Relaxed structures from a DFT study of these cases:
- an O vacancy with added 2 F near the interface of amorphous HfO2 on amorphous InGaZnO4
- an O vacancy near the interface of amorphous HfO2 on amorphous InGaZnO4

They can include metastable forms and reference structures, such as a clean host or a free molecule. Learned potentials proposed many of the starting structures, and made any amorphous part.

A periodic cell (F2Ga20Hf40In20O159Zn20, charge +2), relaxed in r2SCAN:
261
Lattice="11 0 0 0 11 0 0 0 26.3517" pbc="T T T"
O 7.92 1.033 0.056
O 6.085 8.37 0.116
In 1.744 9.281 0.281
O 4.418 5.676 0.429
O 5.214 0.062 0.462
Ga 0.869 4.329 0.717
O 3.472 8.241 0.658
O 10.345 5.556 0.822
In 9.558 2.144 0.928
Zn 5.23 2.01 0.997
O 0.223 7.917 1.134
O 7.647 9.782 1.533
Zn 6.977 7.476 1.618
O 7.186 5.42 1.686
In 4.855 9.558 1.83
In 1.875 1.03 1.908
In 9.7 9.512 1.881
O 0.738 10.272 1.87
O 0.747 2.831 1.983
O 1.839 5.364 1.984
Zn 7.269 0.593 2.072
O 3.651 2.148 2.187
Ga 9.007 5.509 2.213
In 3.657 6.576 2.185
O 6.622 2.421 2.337
O 8.788 7.449 2.311
Ga 0.686 6.778 2.521
O 9.232 3.668 2.637
O 9.24 0.882 2.695
O 5.354 7.74 2.794
O 3.203 10.447 2.821
Zn 2.954 3.764 2.909
Zn 6.194 4.205 2.911
O 2.025 7.84 3.135
O 5.849 10.855 3.409
O 4.504 4.89 3.472
O 10.464 5.93 3.637
Ga 1.631 9.623 3.596
Zn 4.23 0.936 3.705
Zn 8.157 2.444 3.836
In 0.096 3.838 3.792
O 10.315 9.28 3.954
O 1.21 0.621 4.101
O 7.637 5.996 4.506
In 9.102 7.594 4.537
In 10.178 0.369 4.616
O 1.985 3.993 4.589
In 5.756 7.185 4.768
Ga 6.823 10.372 4.865
O 6.774 3.267 5
O 3.645 6.816 5.001
O 7.267 8.642 5.019
O 10.177 2.656 5.21
O 8.163 0.655 5.273
O 3.726 1.744 5.376
O 2.059 9.458 5.455
In 3.632 4.798 5.565
Ga 7.252 4.814 5.853
Zn 5.426 2.158 6.021
In 1.999 0.659 6.091
Ga 2.967 8.022 6.159
O 5.627 5.585 6.328
O 5.956 0.082 6.353
O 9.879 7.548 6.51
O 10.937 10.765 6.534
O 4.725 8.474 6.75
Zn 0.347 8.837 6.776
Ga 10.598 3.11 6.948
Ga 7.716 0.981 7.106
O 8.326 4.92 7.348
O 1.771 7.502 7.447
O 0.031 4.813 7.484
Ga 4.836 10.15 7.486
O 0.958 1.959 7.614
O 3.234 4.513 7.591
Ga 9.716 6.145 7.643
O 6.427 2.262 7.673
Zn 5.54 6.953 7.725
O 3.117 10.794 7.726
O 9.166 2.204 7.779
Zn 1.708 5.657 8.082
O 8.426 10.665 8.198
In 10.376 0.477 8.476
O 7.194 7.238 8.702
In 7.731 3.532 8.848
O 0.529 9.637 8.92
O 5.719 10.402 9.066
Zn 1.998 2.334 9.153
Ga 2.325 10.065 9.249
Ga 4.174 4.544 9.251
O 4.474 6.466 9.259
In 7.528 9.159 9.27
Zn 5.5 1.43 9.394
O 10.148 6.745 9.409
O 3.892 2.668 9.534
O 6.057 4.498 9.937
O 3.585 8.935 9.928
O 2.342 5.466 10.077
Ga 10.84 8.394 10.123
O 7.176 2.013 10.217
O 2.148 0.534 10.334
O 10.062 1.035 10.507
O 8.887 4.096 10.546
In 6.279 6.569 10.543
Ga 3.108 7.189 10.501
O 9.197 9.084 10.66
O 1.095 2.898 10.815
Ga 9.555 5.777 10.887
Ga 4.879 9.871 11.005
O 1.358 7.929 11.082
O 6.395 8.722 11.103
In 8.172 0.585 11.271
O 5.15 0.676 11.289
Zn 0.688 0.453 11.6
In 3.48 1.819 11.571
Ga 1.7 4.456 11.563
Zn 6.91 3.392 11.686
In 10.123 2.936 11.839
O 8.098 6.492 11.791
O 3.493 3.909 11.933
O 10.949 5.17 11.911
O 4.489 6.757 11.885
O 0.164 9.86 12.551
In 8.595 8.505 12.667
O 4.081 9.454 12.653
O 8.059 2.163 12.778
Ga 4.392 5.175 12.826
O 6.141 4.581 13.01
Ga 1.042 8.294 12.971
O 7.961 10.505 12.971
O 10.875 1.532 13.16
Zn 5.386 8.21 13.211
O 2.661 1.04 13.287
O 10.368 7.406 13.334
O 2.011 6.662 13.408
O 1.346 3.92 13.525
Zn 7.487 5.976 13.683
F 9.674 4.241 13.918
O 7.092 7.865 14.029
Zn 10.328 10.753 13.97
Hf 0.298 5.646 14.055
Zn 3.33 10.345 14.138
Hf 1.454 2.146 14.444
Hf 7.449 1.014 14.481
O 4.191 5.401 14.639
O 1.847 8.817 14.72
O 5.689 2.221 14.841
O 4.664 8.159 15.145
Hf 2.982 7.074 15.23
O 7.557 4.881 15.253
O 8.964 10.827 15.322
Hf 5.7 4.215 15.363
O 0.676 0.286 15.488
O 6.148 10.809 15.596
O 8.438 2.275 15.704
O 1.654 5.615 15.799
O 10.205 5.918 15.778
O 2.844 2.589 15.883
O 0.074 2.746 15.911
O 3.367 10.803 16.007
Hf 9.269 4.14 16.115
Hf 6.101 8.914 16.261
Hf 9.987 1.09 16.539
Hf 4.622 1.332 16.469
F 5.726 6.027 16.649
Hf 1.378 9.743 16.665
O 7.702 7.971 16.939
O 5.28 3.468 17.118
O 2.452 7.82 17.131
O 10.848 8.242 17.1
Hf 0.577 6.369 17.381
Hf 1.788 3.316 17.514
O 10.91 4.329 17.616
O 8.332 4.654 17.811
O 10.545 10.599 17.809
O 5.226 8.003 18.035
O 5.73 1.069 18.124
Hf 7.037 6.117 18.246
Hf 9.139 8.82 18.166
O 5.314 9.504 18.214
O 9.357 1.995 18.267
O 2.307 10.293 18.331
O 3.412 2.22 18.354
O 2.116 5.154 18.536
O 8.06 10.47 18.628
O 0.967 2.031 18.763
Hf 3.377 8.545 19.056
Hf 5.215 3.073 19.157
Hf 9.904 3.746 19.284
O 10.599 6.129 19.291
O 8.219 7.305 19.31
O 5.775 5.197 19.42
Hf 9.76 0.447 19.653
Hf 2.569 0.862 19.732
O 1.614 7.81 19.732
Hf 6.481 0.29 19.895
O 10.05 9.1 19.979
O 6.907 2.417 20.147
O 8.542 4.749 20.347
O 4.61 1.264 20.431
Hf 1.405 5.787 20.357
O 4.245 7.548 20.604
O 3.108 9.945 20.589
O 0.584 0.198 20.673
O 9.712 2.244 20.776
O 4.213 3.806 20.775
O 0.398 4.089 20.751
O 8.244 0.182 21.022
Hf 9.309 6.557 20.951
Hf 0.731 9.159 21.15
O 2.302 2.04 21.42
O 6.079 9.883 21.425
Hf 4.66 5.686 21.559
Hf 7.652 3.512 21.759
O 0.163 7.003 21.77
Hf 0.41 2.259 21.916
O 8.056 7.768 21.919
O 2.557 5.901 21.98
O 6.529 5.191 22.153
Hf 4.173 2.323 22.337
Hf 4.233 9.195 22.259
Hf 7.987 9.724 22.434
O 2.147 8.66 22.593
O 10.164 9.515 22.61
O 4.073 0.193 22.839
O 8.932 5.398 22.751
O 6.228 2.438 22.851
O 5.124 7.339 23.046
O 4.181 4.279 23.199
O 8.777 2.807 23.307
O 0.62 0.808 23.469
O 0.465 3.398 23.547
Hf 7.244 6.663 23.522
Hf 1.573 6.938 23.462
O 8.552 0.031 24.044
O 7.233 8.716 24.105
O 3.301 2.1 24.311
Hf 9.707 4.39 24.391
Hf 10.441 10.402 24.443
O 4.029 9.228 24.487
O 6.149 0.299 24.565
Hf 7.33 1.983 24.606
O 0.118 5.996 24.57
O 2.992 6.311 24.699
Hf 4.151 0.206 24.875
O 5.917 5.796 24.863
O 0.652 8.601 24.905
Hf 1.236 2.037 25.02
O 8.549 6.312 25.13
Hf 4.005 4.324 25.17
Hf 4.627 7.393 25.316
O 8.232 3.607 25.627
O 5.582 3.042 25.724
Hf 7.289 9.996 25.788
O 10.752 3.288 25.926
Hf 10.18 7.243 25.853
O 9.315 9.202 25.913
O 10.836 0.766 25.959
O 2.265 3.681 26.014
O 2.407 0.343 26.114
Zn 6.805 4.774 26.272

A periodic cell (F2Ga20Hf40In20O159Zn20), relaxed in r2SCAN:
261
Lattice="11 0 0 0 11 0 0 0 26.3517" pbc="T T T"
O 7.856 1.038 0.057
O 6.028 8.383 0.118
In 1.711 9.299 0.237
O 4.361 5.689 0.44
O 5.173 0.075 0.457
Ga 0.839 4.337 0.712
O 3.418 8.247 0.677
In 9.513 2.159 0.886
O 10.34 5.582 0.874
Zn 5.212 2.015 0.997
O 0.202 7.944 1.123
O 7.606 9.775 1.541
Zn 6.959 7.495 1.606
O 7.161 5.426 1.692
In 4.826 9.557 1.813
O 0.725 10.288 1.845
In 1.857 1.04 1.887
In 9.679 9.558 1.858
O 0.724 2.839 1.975
O 1.817 5.363 1.985
Zn 7.248 0.599 2.053
O 3.633 2.148 2.185
Ga 8.974 5.514 2.24
In 3.624 6.588 2.212
O 6.608 2.425 2.334
O 8.777 7.46 2.291
Ga 0.645 6.774 2.487
O 9.24 0.866 2.648
O 9.21 3.667 2.644
O 5.339 7.745 2.793
O 3.185 10.444 2.812
Zn 2.929 3.769 2.888
Zn 6.177 4.204 2.91
O 1.976 7.829 3.146
O 5.826 10.864 3.384
O 4.486 4.872 3.458
O 10.444 5.935 3.642
Ga 1.608 9.623 3.575
Zn 4.202 0.932 3.703
Zn 8.139 2.435 3.826
In 0.086 3.846 3.788
O 10.32 9.3 3.925
O 1.222 0.621 4.091
O 7.651 6.003 4.491
In 9.113 7.613 4.515
In 10.193 0.385 4.598
O 1.978 3.99 4.577
In 5.768 7.196 4.762
Ga 6.832 10.385 4.817
O 6.765 3.276 4.989
O 3.649 6.802 4.957
O 7.282 8.658 4.979
O 8.17 0.673 5.222
O 10.2 2.629 5.197
O 3.728 1.742 5.38
O 2.073 9.454 5.435
In 3.639 4.784 5.548
Ga 7.268 4.818 5.844
Zn 5.433 2.153 6.032
In 2.017 0.636 6.097
Ga 2.982 8.01 6.119
O 5.967 0.093 6.295
O 5.637 5.589 6.295
O 9.914 7.549 6.468
O 10.96 10.757 6.511
O 4.75 8.464 6.686
Zn 0.387 8.829 6.766
Ga 10.63 3.074 6.94
Ga 7.751 0.968 7.077
O 8.367 4.895 7.317
O 0.086 4.792 7.377
O 1.802 7.471 7.407
Ga 4.889 10.134 7.444
O 0.994 1.932 7.626
O 3.268 4.468 7.569
Ga 9.771 6.117 7.569
O 6.469 2.237 7.662
Zn 5.555 6.949 7.705
O 3.166 10.755 7.717
O 9.196 2.173 7.759
Zn 1.74 5.628 8.074
O 8.481 10.622 8.108
In 10.407 0.443 8.471
O 7.204 7.24 8.636
In 7.753 3.507 8.854
O 0.644 9.639 8.894
O 5.795 10.39 8.989
Zn 2.045 2.311 9.173
Ga 4.221 4.508 9.235
O 4.484 6.447 9.208
In 7.576 9.144 9.22
O 10.304 6.705 9.297
Ga 2.436 10.063 9.284
Zn 5.539 1.354 9.395
O 3.952 2.619 9.519
O 6.089 4.486 9.882
O 2.354 5.422 10.03
Ga 10.93 8.355 10.045
O 3.658 8.938 10.044
O 7.191 1.987 10.249
O 2.242 0.539 10.353
O 9.068 4.018 10.401
O 10.087 0.99 10.491
In 6.328 6.552 10.539
Ga 3.165 7.135 10.485
O 9.311 9.1 10.562
O 1.082 2.862 10.806
Ga 9.64 5.717 10.755
O 1.412 7.872 11.045
O 6.52 8.734 11.073
Ga 4.959 9.765 11.182
In 8.211 0.539 11.289
O 5.199 0.587 11.298
Zn 0.723 0.482 11.54
Ga 1.71 4.422 11.531
O 8.203 6.515 11.479
In 3.579 1.794 11.605
Zn 6.898 3.288 11.752
O 4.522 6.704 11.81
In 10.124 2.917 11.885
O 3.503 3.89 11.852
O 10.979 5.174 11.906
In 8.604 8.372 12.482
O 0.363 9.881 12.533
O 8.207 2.136 12.759
Ga 4.394 5.162 12.787
Ga 1.127 8.281 12.944
O 4.306 9.377 12.876
O 6 4.312 13.025
O 8.048 10.437 12.979
O 0.02 1.512 13.16
O 10.441 7.443 13.346
O 2.85 1.031 13.389
O 2.054 6.693 13.43
O 1.463 3.966 13.504
Zn 5.623 8.291 13.637
O 7.337 7.73 13.939
F 9.885 4.112 13.989
Hf 0.292 5.668 14.036
Zn 10.543 10.707 13.985
Zn 3.414 10.336 14.295
Hf 1.558 2.195 14.406
Hf 7.619 0.9 14.534
O 4.231 5.47 14.602
O 1.937 8.856 14.777
O 5.895 2.212 14.874
O 7.728 4.886 15.115
Hf 5.864 4.275 15.172
Hf 3.034 7.076 15.261
O 9.218 10.836 15.322
Zn 8.171 6.871 15.379
O 4.716 8.204 15.408
O 0.866 0.256 15.595
O 8.6 2.229 15.713
O 1.571 5.649 15.767
O 10.06 6.026 15.754
O 6.45 10.836 15.762
O 2.932 2.564 15.877
O 0.246 2.755 15.922
Hf 9.223 4.109 16.168
O 3.9 10.697 16.157
F 6.015 6.032 16.349
Hf 4.778 1.515 16.466
Hf 10.171 1.12 16.589
Hf 1.252 9.6 16.747
Hf 5.682 9.285 16.811
O 7.527 8.151 16.86
O 5.259 3.652 17.039
O 2.36 7.764 17.145
O 10.731 8.209 17.109
Hf 0.566 6.364 17.409
Hf 1.792 3.292 17.47
O 10.872 4.347 17.592
O 8.234 4.743 17.799
O 10.441 10.56 17.888
O 5.885 1.382 18.109
O 5.075 7.59 18.073
O 9.351 2.067 18.246
Hf 9.02 8.83 18.177
Hf 6.662 6.279 18.265
O 2.247 10.22 18.306
O 3.421 2.272 18.363
O 0.986 1.868 18.545
O 2.064 5.157 18.526
O 7.947 10.454 18.636
O 5.064 9.965 18.695
Hf 5.189 3.166 19.117
Hf 3.506 8.512 19.079
O 8.053 7.318 19.236
Hf 9.768 3.886 19.273
O 10.529 6.098 19.286
Hf 9.581 0.54 19.639
O 5.656 5.227 19.552
Hf 2.529 0.823 19.651
O 1.611 7.774 19.714
Hf 6.264 0.243 19.846
O 9.965 8.813 20.014
O 6.824 2.524 20.187
O 4.537 1.27 20.42
O 8.498 4.863 20.434
Hf 1.347 5.778 20.358
O 0.396 0.193 20.609
O 2.914 9.939 20.647
O 0.388 4.025 20.656
O 4.2 7.587 20.731
O 9.592 2.316 20.756
O 4.117 3.804 20.792
Hf 9.236 6.738 20.901
O 8.106 0.186 20.997
Hf 0.731 9.142 21.078
O 2.214 1.979 21.355
O 5.963 9.903 21.528
Hf 4.593 5.666 21.595
Hf 7.558 3.551 21.741
O 0.122 6.981 21.763
Hf 0.331 2.246 21.856
O 7.885 7.816 21.893
O 2.489 5.888 21.991
O 6.458 5.212 22.214
Hf 4.092 2.324 22.307
Hf 4.132 9.202 22.296
Hf 7.87 9.769 22.437
O 2.037 8.661 22.623
O 10.069 9.521 22.588
O 3.981 0.213 22.85
O 8.89 5.54 22.813
O 6.14 2.445 22.872
O 5.056 7.375 23.133
O 4.114 4.283 23.211
O 8.695 2.852 23.286
O 0.562 0.813 23.438
O 0.386 3.4 23.497
Hf 7.199 6.692 23.548
Hf 1.492 6.93 23.458
O 8.496 0.079 24.039
O 7.233 8.726 24.145
O 3.228 2.119 24.294
Hf 9.644 4.411 24.357
Hf 10.383 10.402 24.39
O 6.098 0.287 24.549
O 3.926 9.257 24.528
Hf 7.271 1.986 24.579
O 0.051 6.005 24.599
O 2.92 6.319 24.71
Hf 4.097 0.239 24.87
O 5.861 5.795 24.881
O 0.581 8.607 24.899
Hf 1.17 2.06 24.983
Hf 3.971 4.329 25.179
O 8.469 6.317 25.221
Hf 4.557 7.395 25.321
O 8.199 3.592 25.629
O 5.534 3.036 25.719
Hf 7.243 10.009 25.794
O 10.776 0.797 25.922
O 10.715 3.33 25.909
Hf 10.12 7.258 25.877
O 9.277 9.236 25.925
O 2.226 3.681 26.009
O 2.355 0.373 26.107
Zn 6.812 4.81 26.258

A periodic cell (F2Ga20Hf40In20O159Zn20), relaxed in r2SCAN:
261
Lattice="11 0 0 0 11 0 0 0 26.3517" pbc="T T T"
O 7.877 1.046 0.054
O 6.047 8.398 0.109
In 1.719 9.31 0.239
O 4.37 5.7 0.441
O 5.18 0.087 0.464
Ga 0.853 4.338 0.714
O 3.432 8.261 0.674
In 9.536 2.154 0.889
O 10.363 5.594 0.881
Zn 5.221 2.025 0.996
O 0.206 7.959 1.125
O 7.623 9.783 1.534
Zn 6.969 7.498 1.597
O 7.174 5.43 1.68
In 4.837 9.567 1.816
In 1.872 1.046 1.898
In 9.689 9.561 1.861
O 0.735 10.297 1.852
O 0.732 2.84 1.979
O 1.829 5.366 1.987
Zn 7.257 0.605 2.052
O 3.646 2.157 2.195
Ga 8.985 5.518 2.236
In 3.63 6.601 2.206
O 6.614 2.432 2.343
O 8.78 7.463 2.301
Ga 0.649 6.775 2.482
O 9.218 3.672 2.643
O 9.245 0.872 2.656
O 5.349 7.751 2.788
O 3.195 10.45 2.824
Zn 2.943 3.78 2.893
Zn 6.18 4.217 2.893
O 1.98 7.834 3.142
O 5.838 10.869 3.391
O 4.498 4.888 3.464
O 10.452 5.938 3.645
Ga 1.612 9.627 3.579
Zn 4.215 0.939 3.712
Zn 8.139 2.446 3.829
In 0.093 3.848 3.791
O 10.322 9.303 3.931
O 1.221 0.628 4.098
O 7.651 5.999 4.501
In 9.113 7.613 4.518
In 10.191 0.387 4.603
O 1.986 3.994 4.581
In 5.77 7.191 4.758
Ga 6.832 10.386 4.831
O 6.771 3.268 5.016
O 3.653 6.815 4.965
O 7.279 8.657 4.987
O 8.169 0.674 5.232
O 10.194 2.637 5.199
O 3.731 1.739 5.392
O 2.067 9.459 5.44
In 3.637 4.797 5.558
Ga 7.265 4.818 5.858
Zn 5.431 2.157 6.047
In 2.012 0.639 6.102
Ga 2.98 8.02 6.129
O 5.971 0.091 6.318
O 5.633 5.592 6.303
O 9.905 7.551 6.475
O 10.951 10.765 6.521
O 4.742 8.475 6.707
Zn 0.377 8.835 6.77
Ga 10.618 3.077 6.944
Ga 7.746 0.978 7.083
O 8.358 4.896 7.337
O 0.083 4.793 7.381
O 1.795 7.476 7.41
Ga 4.881 10.143 7.466
O 0.979 1.937 7.631
O 3.264 4.488 7.581
Ga 9.767 6.116 7.574
O 6.458 2.236 7.689
Zn 5.539 6.953 7.712
O 3.157 10.765 7.727
O 9.186 2.179 7.77
Zn 1.731 5.64 8.088
O 8.47 10.632 8.117
In 10.397 0.446 8.489
O 7.193 7.242 8.637
In 7.744 3.509 8.879
O 0.625 9.63 8.887
O 5.776 10.397 9.026
Zn 2.019 2.314 9.175
O 4.486 6.455 9.235
In 7.577 9.143 9.216
Ga 4.204 4.521 9.253
O 10.315 6.691 9.303
Ga 2.413 10.055 9.282
Zn 5.528 1.379 9.415
O 3.925 2.634 9.529
O 6.076 4.48 9.909
Ga 10.926 8.348 10.047
O 3.648 8.934 10.032
O 2.356 5.431 10.051
O 7.182 2.001 10.283
O 2.19 0.524 10.351
O 9.084 3.999 10.414
O 10.067 0.997 10.515
In 6.323 6.553 10.542
Ga 3.166 7.142 10.522
O 9.303 9.083 10.548
O 1.119 2.858 10.842
Ga 9.65 5.705 10.76
O 1.407 7.894 11.063
O 6.528 8.748 11.073
Ga 4.966 9.793 11.128
In 8.186 0.549 11.326
O 5.159 0.621 11.311
O 8.2 6.494 11.464
Zn 0.702 0.438 11.585
In 3.513 1.817 11.587
Ga 1.72 4.435 11.564
Zn 6.839 3.275 11.796
O 4.537 6.704 11.846
In 10.133 2.916 11.887
O 3.505 3.912 11.897
O 10.983 5.16 11.913
In 8.594 8.35 12.46
O 0.257 9.852 12.556
Ga 4.414 5.162 12.84
O 4.319 9.379 12.823
O 8.07 2.086 12.85
Ga 1.078 8.267 12.961
O 8.115 10.425 13.01
O 6.004 4.306 13.103
O 10.921 1.496 13.17
O 2.756 1.016 13.332
O 2.046 6.649 13.402
O 10.411 7.399 13.352
O 1.423 3.913 13.534
Zn 5.607 8.267 13.597
O 7.322 7.702 13.911
Zn 10.25 10.694 13.903
F 9.876 4.094 13.984
Hf 0.302 5.644 14.052
Zn 3.377 10.312 14.18
Hf 1.496 2.134 14.432
Hf 7.472 0.943 14.598
O 4.259 5.501 14.658
O 1.927 8.821 14.7
O 5.774 2.278 15.081
O 7.765 4.826 15.14
Hf 3.046 7.095 15.236
Hf 5.887 4.329 15.28
Zn 8.24 6.835 15.31
O 4.705 8.278 15.39
O 9.014 10.804 15.373
O 0.713 0.242 15.509
O 8.512 2.22 15.736
O 6.123 10.831 15.726
O 1.594 5.682 15.774
O 10.077 6.011 15.768
O 2.909 2.606 15.859
O 0.183 2.715 15.957
O 3.399 10.762 16.067
Hf 9.281 4.068 16.186
F 6.219 6.276 16.21
Hf 4.602 1.323 16.503
Hf 10.075 1.054 16.556
O 7.719 8.261 16.728
Hf 1.423 9.707 16.669
Hf 5.886 9.078 16.809
O 2.458 7.805 17.125
O 10.844 8.26 17.088
O 5.512 4.133 17.314
Hf 0.63 6.417 17.426
Hf 1.793 3.318 17.479
O 10.934 4.373 17.59
O 8.322 4.67 17.83
O 10.48 10.588 17.899
O 5.875 1.447 18.06
O 5.173 7.52 18.081
Hf 9.112 8.816 18.147
O 9.401 2.07 18.235
O 3.483 2.258 18.274
Hf 6.654 6.05 18.251
O 2.273 10.249 18.348
O 2.125 5.161 18.529
O 5.114 9.971 18.543
O 7.986 10.439 18.593
O 1.048 1.967 18.677
Hf 3.565 8.516 19.049
Hf 5.207 3.182 19.147
O 8.09 7.229 19.106
Hf 9.835 3.881 19.273
O 10.585 6.096 19.281
Hf 9.629 0.546 19.631
Hf 2.565 0.836 19.68
O 5.724 5.248 19.744
O 1.655 7.771 19.672
Hf 6.304 0.256 19.776
O 9.981 8.772 20.014
O 6.844 2.507 20.176
O 4.555 1.261 20.391
O 8.548 4.848 20.436
Hf 1.396 5.779 20.365
O 0.429 0.168 20.613
O 2.974 9.929 20.634
O 9.638 2.312 20.747
O 0.43 4.045 20.695
O 4.226 7.593 20.711
O 4.106 3.795 20.803
Hf 9.251 6.753 20.848
O 8.128 0.185 20.954
Hf 0.772 9.121 21.051
O 2.245 1.958 21.397
O 5.983 9.914 21.462
Hf 4.639 5.677 21.619
Hf 7.583 3.551 21.73
O 0.156 6.994 21.741
O 7.884 7.813 21.848
Hf 0.361 2.255 21.864
O 2.528 5.905 22
Hf 4.121 2.323 22.322
O 6.494 5.183 22.28
Hf 4.17 9.208 22.274
Hf 7.891 9.768 22.4
O 2.061 8.675 22.607
O 10.071 9.521 22.575
O 4.023 0.214 22.846
O 8.934 5.57 22.811
O 6.172 2.431 22.864
O 5.084 7.374 23.113
O 4.143 4.275 23.225
O 8.733 2.858 23.26
O 0.576 0.817 23.441
O 0.416 3.404 23.507
Hf 7.239 6.697 23.543
Hf 1.514 6.945 23.453
O 8.508 0.097 24.016
O 7.258 8.742 24.117
O 3.247 2.109 24.299
Hf 9.672 4.421 24.339
Hf 10.393 10.406 24.372
O 3.95 9.256 24.515
O 6.114 0.296 24.56
Hf 7.309 1.981 24.562
O 0.083 6.011 24.599
O 2.941 6.33 24.706
Hf 4.115 0.234 24.871
O 5.891 5.828 24.891
O 0.602 8.617 24.891
Hf 1.188 2.057 24.99
Hf 3.985 4.337 25.19
O 8.497 6.329 25.221
Hf 4.577 7.404 25.316
O 8.216 3.6 25.596
O 5.551 3.056 25.729
Hf 7.264 10.013 25.784
O 10.789 0.795 25.92
O 10.728 3.334 25.912
Hf 10.145 7.266 25.869
O 9.293 9.242 25.911
O 2.243 3.679 26.015
O 2.37 0.374 26.112
Zn 6.83 4.803 26.246
